Relaxed crystal structures

Ta2V3Si (P63/mmc), relaxed in PBEsol:
{"group": "P6_3/mmc", "cell": {"a": 4.872, "c": 8.329}, "sites": [["Ta", "4f", "1/3", "2/3", 0.0621], ["V", "6h", 0.8292, 0.6584, 0.25], ["Si", "2a", 0, 0, 0]]}
